Relaxed surfaces of Zn3V2TeO10 (P21/c)

Miller indices refer to the conventional cell with roughly a = 5.3 Å, b = 30.9 Å, c = 5.6 Å, beta = 98.5°. A slab's termination, or an adsorbate's site, needn't be the most stable one. Unless it was free, the lattice is the bulk crystal's, which may come from another functional.

A (010) slab with H2O added as an adsorbate (2 H, 81 O, 8 Te, 16 V and 24 Zn atoms), relaxed in r2SCAN with the first 64 atoms held:
131
Lattice="4.4184 5.4366 0 -6.0766 5.4366 0 0 0 44.8858" pbc="T T F"
O -1.498 4.128 6.109
O -2.327 9.564 6.109
V -1.96 3.92 7.609
V -2.789 9.356 7.609
O -3.651 3.653 7.726
O 1.597 3.653 7.726
Zn 0.685 2.047 8.05
Zn -0.144 7.484 8.05
O -1.093 2.568 8.359
O -1.922 8.005 8.359
O -1.412 5.339 8.647
O 3.835 5.339 8.647
O -4.213 6.307 8.974
O 1.034 6.307 8.974
Zn -2.536 6.84 9.935
Zn 2.711 6.84 9.935
Te -5.163 5.003 9.967
Te 0.085 5.003 9.967
O -0.025 0.875 10.978
O -0.854 6.311 10.978
O -2.127 2.972 11.086
O -2.956 8.409 11.086
O -3.571 5.298 11.305
O 1.677 5.298 11.305
V -2.845 3.958 12.215
V 2.402 3.958 12.215
Zn 0.246 1.176 12.88
Zn -0.583 6.613 12.88
O 1.115 3.085 12.999
O 0.285 8.522 12.999
O -1.67 4.65 13.246
O 3.578 4.65 13.246
O -1.263 1.936 13.901
O -2.092 7.372 13.901
O -4.54 5.796 14.166
O 0.707 5.796 14.166
Zn -0.178 3.893 14.292
Zn -1.007 9.329 14.292
V -3.256 6.681 14.941
V 1.991 6.681 14.941
O 2.075 2.59 15.838
O 1.246 8.026 15.838
O -2.521 5.714 16.07
O 2.726 5.714 16.07
O -0.465 3.579 16.196
O -1.294 9.016 16.196
Te 0.553 2.32 17.201
Zn -2.091 4.175 17.247
Zn 3.157 4.175 17.247
Te -0.276 7.756 17.201
O -3.779 3.652 18.163
O 1.468 3.652 18.163
O -0.954 2.636 18.608
O -1.783 8.073 18.608
O -1.423 5.341 18.792
O 3.824 5.341 18.792
O -3.969 6.359 19.227
O 1.279 6.359 19.227
Zn -4.94 4.641 19.426
Zn 0.307 4.641 19.426
V -2.339 6.626 19.514
V 2.909 6.626 19.514
O -1.167 1.302 21.136
O -1.996 6.738 21.136
O -0.492 9.569 21.248
O 0.328 4.135 21.251
V -4.574 4.245 22.871
V 0.672 4.245 22.873
Zn -1.973 6.23 22.959
Zn 3.272 6.232 22.96
O -2.944 4.512 23.163
O 2.302 4.513 23.158
O -5.491 5.531 23.588
O -0.243 5.53 23.596
O 0.117 2.799 23.781
O -0.716 8.235 23.773
O -3.136 7.216 24.223
O 2.109 7.223 24.219
Zn -4.827 6.698 25.137
Zn 0.425 6.695 25.141
Te -1.394 3.116 25.185
Te -2.222 8.552 25.181
O -0.381 1.851 26.187
O -1.199 7.298 26.187
O -4.419 5.145 26.307
O 0.873 5.159 26.317
O -2.921 2.846 26.545
O -3.74 8.274 26.548
V -3.674 4.19 27.439
V 1.595 4.184 27.448
Zn -0.683 1.52 28.085
Zn -1.485 6.995 28.093
O -2.39 5.088 28.197
O 2.876 5.057 28.24
O 0.423 3.488 28.474
O -0.412 8.939 28.493
O -5.253 6.21 29.119
O 0.006 6.217 29.125
O -1.966 2.345 29.375
O -2.78 7.79 29.392
Zn -1.103 4.249 29.458
Zn -1.903 9.702 29.553
V -4.08 6.909 30.146
V 1.171 6.905 30.169
O -3.36 5.557 31.052
O 1.903 5.571 31.076
O 1.28 2.453 31.271
O 0.437 7.881 31.3
O -0.844 4.561 31.352
O -1.617 10.017 31.472
Zn 0.84 4.037 32.382
Te -1.795 5.85 32.359
Zn -4.38 3.99 32.481
Te 3.474 5.876 32.479
O 2.504 4.535 33.399
O -2.713 4.574 33.404
O -0.23 5.557 33.647
O 0.179 2.866 33.904
O -5.615 5.552 33.908
O -0.615 8.289 34.075
Zn -2.403 8.809 34.351
O 1.966 7.237 34.491
Zn -1.551 3.518 34.583
V 0.311 6.917 34.7
V 0.979 1.627 34.832
O -3.403 7.291 34.805
O -0.069 6.525 36.22
O 0.394 1.701 36.328
O -1.186 4.06 36.443
H -0.761 4.95 36.517
H -0.576 3.384 36.791

A (010) slab with H2O added as an adsorbate (2 H, 81 O, 8 Te, 16 V and 24 Zn atoms), relaxed in r2SCAN with the first 64 atoms held:
131
Lattice="4.4184 5.4366 0 -6.0766 5.4366 0 0 0 44.8858" pbc="T T F"
O -1.498 4.128 6.109
O -2.327 9.564 6.109
V -1.96 3.92 7.609
V -2.789 9.356 7.609
O -3.651 3.653 7.726
O 1.597 3.653 7.726
Zn 0.685 2.047 8.05
Zn -0.144 7.484 8.05
O -1.093 2.568 8.359
O -1.922 8.005 8.359
O -1.412 5.339 8.647
O 3.835 5.339 8.647
O -4.213 6.307 8.974
O 1.034 6.307 8.974
Zn -2.536 6.84 9.935
Zn 2.711 6.84 9.935
Te -5.163 5.003 9.967
Te 0.085 5.003 9.967
O -0.025 0.875 10.978
O -0.854 6.311 10.978
O -2.127 2.972 11.086
O -2.956 8.409 11.086
O -3.571 5.298 11.305
O 1.677 5.298 11.305
V -2.845 3.958 12.215
V 2.402 3.958 12.215
Zn 0.246 1.176 12.88
Zn -0.583 6.613 12.88
O 1.115 3.085 12.999
O 0.285 8.522 12.999
O -1.67 4.65 13.246
O 3.578 4.65 13.246
O -1.263 1.936 13.901
O -2.092 7.372 13.901
O -4.54 5.796 14.166
O 0.707 5.796 14.166
Zn -0.178 3.893 14.292
Zn -1.007 9.329 14.292
V -3.256 6.681 14.941
V 1.991 6.681 14.941
O 2.075 2.59 15.838
O 1.246 8.026 15.838
O -2.521 5.714 16.07
O 2.726 5.714 16.07
O -0.465 3.579 16.196
O -1.294 9.016 16.196
Te 0.553 2.32 17.201
Zn -2.091 4.175 17.247
Zn 3.157 4.175 17.247
Te -0.276 7.756 17.201
O -3.779 3.652 18.163
O 1.468 3.652 18.163
O -0.954 2.636 18.608
O -1.783 8.073 18.608
O -1.423 5.341 18.792
O 3.824 5.341 18.792
O -3.969 6.359 19.227
O 1.279 6.359 19.227
Zn -4.94 4.641 19.426
Zn 0.307 4.641 19.426
V -2.339 6.626 19.514
V 2.909 6.626 19.514
O -1.167 1.302 21.136
O -1.996 6.738 21.136
O -0.484 9.57 21.25
O 0.339 4.137 21.251
V -4.559 4.247 22.871
V 0.687 4.248 22.873
Zn -1.957 6.232 22.96
Zn 3.288 6.232 22.959
O -2.928 4.514 23.159
O 2.318 4.513 23.156
O -5.475 5.533 23.591
O -0.227 5.533 23.597
O 0.134 2.801 23.781
O -0.696 8.238 23.777
O -3.117 7.221 24.221
O 2.128 7.222 24.219
Zn -4.81 6.705 25.136
Zn 0.44 6.701 25.142
Te -1.378 3.118 25.183
Te -2.205 8.556 25.183
O -0.364 1.86 26.191
O -1.187 7.301 26.192
O -4.394 5.162 26.314
O 0.871 5.164 26.325
O -2.91 2.847 26.536
O -3.731 8.284 26.539
V -3.649 4.195 27.436
V 1.61 4.191 27.446
Zn -0.657 1.534 28.089
Zn -1.466 6.992 28.098
O -2.354 5.082 28.189
O 2.898 5.072 28.222
O 0.452 3.495 28.487
O -0.388 8.951 28.49
O -5.244 6.243 29.161
O 0.013 6.225 29.154
O -1.948 2.346 29.38
O -2.775 7.806 29.379
Zn -1.078 4.249 29.47
Zn -1.89 9.709 29.527
V -4.05 6.925 30.172
V 1.197 6.906 30.186
O -3.286 5.555 31.004
O 1.929 5.569 31.093
O 0.475 7.891 31.313
O 1.352 2.436 31.364
O -0.775 4.519 31.367
O -1.598 10.003 31.432
Te -1.733 5.827 32.337
Zn -4.358 4.014 32.485
Zn 0.866 4.003 32.493
Te 3.519 5.86 32.45
O 2.591 4.516 33.428
O -2.663 4.564 33.368
O -0.162 5.572 33.644
O -5.45 5.592 33.744
O 0.24 2.919 34.137
O -0.601 8.298 34.06
Zn -2.421 8.685 34.353
O 2.016 7.291 34.492
Zn -1.511 3.561 34.68
V 0.368 6.953 34.686
V 1.035 1.534 34.876
O -3.319 7.169 34.988
H -2.569 5.43 35.904
O -1.908 4.774 36.196
O -0.005 6.612 36.219
O 0.416 1.234 36.305
H -1.138 5.353 36.428

A (010) slab (80 O, 8 Te, 16 V and 24 Zn atoms), relaxed in r2SCAN with the first 64 atoms held:
128
Lattice="4.4184 5.4366 0 -6.0766 5.4366 0 0 0 44.8858" pbc="T T F"
O -1.498 4.128 6.109
O -2.327 9.564 6.109
V -1.96 3.92 7.609
V -2.789 9.356 7.609
O -3.651 3.653 7.726
O 1.597 3.653 7.726
Zn 0.685 2.047 8.05
Zn -0.144 7.484 8.05
O -1.093 2.568 8.359
O -1.922 8.005 8.359
O -1.412 5.339 8.647
O 3.835 5.339 8.647
O -4.213 6.307 8.974
O 1.034 6.307 8.974
Zn -2.536 6.84 9.935
Zn 2.711 6.84 9.935
Te -5.163 5.003 9.967
Te 0.085 5.003 9.967
O -0.025 0.875 10.978
O -0.854 6.311 10.978
O -2.127 2.972 11.086
O -2.956 8.409 11.086
O -3.571 5.298 11.305
O 1.677 5.298 11.305
V -2.845 3.958 12.215
V 2.402 3.958 12.215
Zn 0.246 1.176 12.88
Zn -0.583 6.613 12.88
O 1.115 3.085 12.999
O 0.285 8.522 12.999
O -1.67 4.65 13.246
O 3.578 4.65 13.246
O -1.263 1.936 13.901
O -2.092 7.372 13.901
O -4.54 5.796 14.166
O 0.707 5.796 14.166
Zn -0.178 3.893 14.292
Zn -1.007 9.329 14.292
V -3.256 6.681 14.941
V 1.991 6.681 14.941
O 2.075 2.59 15.838
O 1.246 8.026 15.838
O -2.521 5.714 16.07
O 2.726 5.714 16.07
O -0.465 3.579 16.196
O -1.294 9.016 16.196
Te 0.553 2.32 17.201
Zn -2.091 4.175 17.247
Zn 3.157 4.175 17.247
Te -0.276 7.756 17.201
O -3.779 3.652 18.163
O 1.468 3.652 18.163
O -0.954 2.636 18.608
O -1.783 8.073 18.608
O -1.423 5.341 18.792
O 3.824 5.341 18.792
O -3.969 6.359 19.227
O 1.279 6.359 19.227
Zn -4.94 4.641 19.426
Zn 0.307 4.641 19.426
V -2.339 6.626 19.514
V 2.909 6.626 19.514
O -1.167 1.302 21.136
O -1.996 6.738 21.136
O 0.337 4.13 21.249
O -0.492 9.567 21.249
V -4.567 4.238 22.871
V 0.68 4.238 22.871
Zn -1.966 6.222 22.957
Zn 3.282 6.222 22.957
O -2.937 4.505 23.158
O 2.31 4.505 23.158
O -5.483 5.523 23.593
O -0.236 5.523 23.593
O 0.124 2.792 23.776
O -0.705 8.228 23.776
O -3.128 7.21 24.219
O 2.12 7.211 24.218
Zn -4.813 6.687 25.14
Zn 0.434 6.688 25.139
Te -1.383 3.105 25.182
Te -2.212 8.542 25.182
O -0.367 1.843 26.186
O -1.196 7.281 26.186
O -4.388 5.143 26.314
O 0.86 5.144 26.313
O -2.909 2.831 26.543
O -3.738 8.268 26.542
V -3.651 4.176 27.441
V 1.596 4.176 27.441
Zn -0.652 1.525 28.09
Zn -1.48 6.962 28.09
O -2.365 5.06 28.213
O 2.882 5.06 28.214
O 0.433 3.484 28.481
O -0.395 8.92 28.483
O -5.236 6.204 29.135
O 0.012 6.204 29.135
O -1.944 2.334 29.382
O -2.774 7.77 29.38
Zn -1.077 4.243 29.499
Zn -1.906 9.678 29.5
V -4.061 6.896 30.166
V 1.187 6.898 30.167
O -3.335 5.557 31.075
O 1.912 5.558 31.077
O 1.299 2.446 31.294
O 0.468 7.882 31.295
O -0.804 4.542 31.402
O -1.634 9.977 31.402
Zn -4.372 4.011 32.448
Zn 0.878 4.012 32.445
Te -1.744 5.849 32.414
Te 3.504 5.848 32.415
O -2.692 4.544 33.406
O 2.557 4.541 33.406
O -5.492 5.51 33.734
O -0.246 5.511 33.734
O 0.266 2.844 34.02
O -0.562 8.282 34.025
Zn -1.513 3.365 34.327
Zn -2.341 8.802 34.333
O 1.998 7.193 34.642
O -3.254 7.198 34.655
V 1.132 1.493 34.772
V 0.306 6.928 34.77
O 0.669 1.286 36.271
O -0.146 6.719 36.272
